Relaxed crystal structures

SrNbO2N (Ima2), relaxed in r2SCAN+rVV10:
{"group": "Ima2", "cell": {"a": 7.989, "b": 5.746, "c": 5.797}, "sites": [["Sr", "4a", 0, 0, 0], ["Nb", "4b", 0.25, 0.0128, 0.5012], ["O", "4a", 0, 0, 0.4551], ["O", "4b", 0.25, 0.7183, 0.6722], ["N", "4b", 0.25, 0.2213, 0.7432]]}

SrCrO4 (P21/c), relaxed in r2SCAN+rVV10:
{"group": "P2_1/n", "cell": {"a": 7.026, "b": 7.346, "c": 6.695, "beta": 102.85}, "sites": [["Sr", "4e", 0.2714, 0.1589, 0.1051], ["Cr", "4e", 0.3021, 0.1663, 0.6168], ["O", "4e", 0.2409, 0.0046, 0.4453], ["O", "4e", 0.3793, 0.34, 0.5], ["O", "4e", 0.478, 0.1037, 0.8074], ["O", "4e", 0.1202, 0.2218, 0.719]]}

SrUO4 (Pbcm), relaxed in r2SCAN+rVV10:
{"group": "Pbcm", "cell": {"a": 5.481, "b": 7.941, "c": 8.127}, "sites": [["Sr", "4d", 0.4757, 0.1987, 0.25], ["U", "4a", 0, 0, 0], ["O", "4c", 0.1737, 0.25, 0], ["O", "4d", 0.8618, 0.0332, 0.25], ["O", "8e", 0.3024, 0.9185, 0.0801]]}

SrMnO4(NO3) (R3m), relaxed in r2SCAN+rVV10:
{"group": "R3m", "cell": {"a": 5.376, "c": 19.816}, "sites": [["Sr", "3a", 0, 0, 0], ["Mn", "3a", 0, 0, 0.7945], ["N", "3a", 0, 0, 0.308], ["O", "3a", 0, 0, 0.8751], ["O", "9b", 0.1604, 0.8396, 0.7672], ["O", "9b", 0.1347, 0.8653, 0.3084]]}

SrOsO5 (P212121), relaxed in r2SCAN+rVV10:
{"group": "P2_12_12_1", "cell": {"a": 13.542, "b": 5.336, "c": 5.059}, "sites": [["Sr", "4a", 0.1051, 0.633, 0.0439], ["Os", "4a", 0.1497, 0.128, 0.4892], ["O", "4a", 0.2535, 0.0996, 0.7172], ["O", "4a", 0.0687, 0.2978, 0.6869], ["O", "4a", 0.0689, 0.1127, 0.2029], ["O", "4a", 0.2187, 0.373, 0.3316], ["O", "4a", 0.1145, 0.8146, 0.5684]]}

SrOsO5 (P21/c), relaxed in r2SCAN+rVV10:
{"group": "P2_1/c", "cell": {"a": 9.262, "b": 6.44, "c": 8.361, "beta": 116.92}, "sites": [["Sr", "4e", 0.2503, 0.7831, 0.2834], ["Os", "4e", 0.25, 0.2412, 0.0677], ["O", "4e", 0.2497, 0.1944, 0.2717], ["O", "4e", 0.2606, 0.9745, 1.0057], ["O", "4e", 0.2396, 0.5211, 0.0482], ["O", "4e", 0.0411, 0.2359, 0.9134], ["O", "4e", 0.459, 0.263, 0.1264]]}

SrMgOsO6 (P-31c), relaxed in r2SCAN+rVV10:
{"group": "P-31c", "cell": {"a": 5.199, "c": 10.413}, "sites": [["Sr", "2b", 0, 0, 0], ["Mg", "2c", "1/3", "2/3", 0.25], ["Os", "2d", "2/3", "1/3", 0.25], ["O", "12i", 0.3932, 0.0284, 0.1481]]}

SrOsO5 (P4/nmm), relaxed in r2SCAN+rVV10:
{"group": "P4/nmm", "origin": 2, "cell": {"a": 6.247, "c": 5.361}, "sites": [["Sr", "2a", 0.75, 0.25, 0], ["Os", "2c", 0.25, 0.25, 0.3374], ["O", "2c", 0.25, 0.25, 0.6559], ["O", "8j", 0.0548, 0.0548, 0.2436]]}

SrOsO5 (Pbcm), relaxed in r2SCAN+rVV10:
{"group": "Pbcm", "cell": {"a": 5.136, "b": 9.384, "c": 8.331}, "sites": [["Sr", "4c", 0.1033, 0.25, 0], ["Os", "4d", 0.3391, 0.5623, 0.25], ["O", "4d", 0.1825, 0.7346, 0.25], ["O", "4d", 0.3027, 0.3731, 0.25], ["O", "4d", 0.3289, 0.0953, 0.25], ["O", "8e", 0.2468, 0.5566, 0.0437]]}

SrOsO5 (P21/c), relaxed in r2SCAN+rVV10:
{"group": "P2_1/c", "cell": {"a": 5.113, "b": 9.692, "c": 8.163, "beta": 88.91}, "sites": [["Sr", "4e", 0.1109, 0.2146, 0.0112], ["Os", "4e", 0.3319, 0.9344, 0.2731], ["O", "4e", 0.2332, 0.9159, 0.4791], ["O", "4e", 0.2451, 0.9609, 0.0612], ["O", "4e", 0.3044, 0.1169, 0.2931], ["O", "4e", 0.1705, 0.7701, 0.2429], ["O", "4e", 0.6638, 0.8962, 0.2667]]}
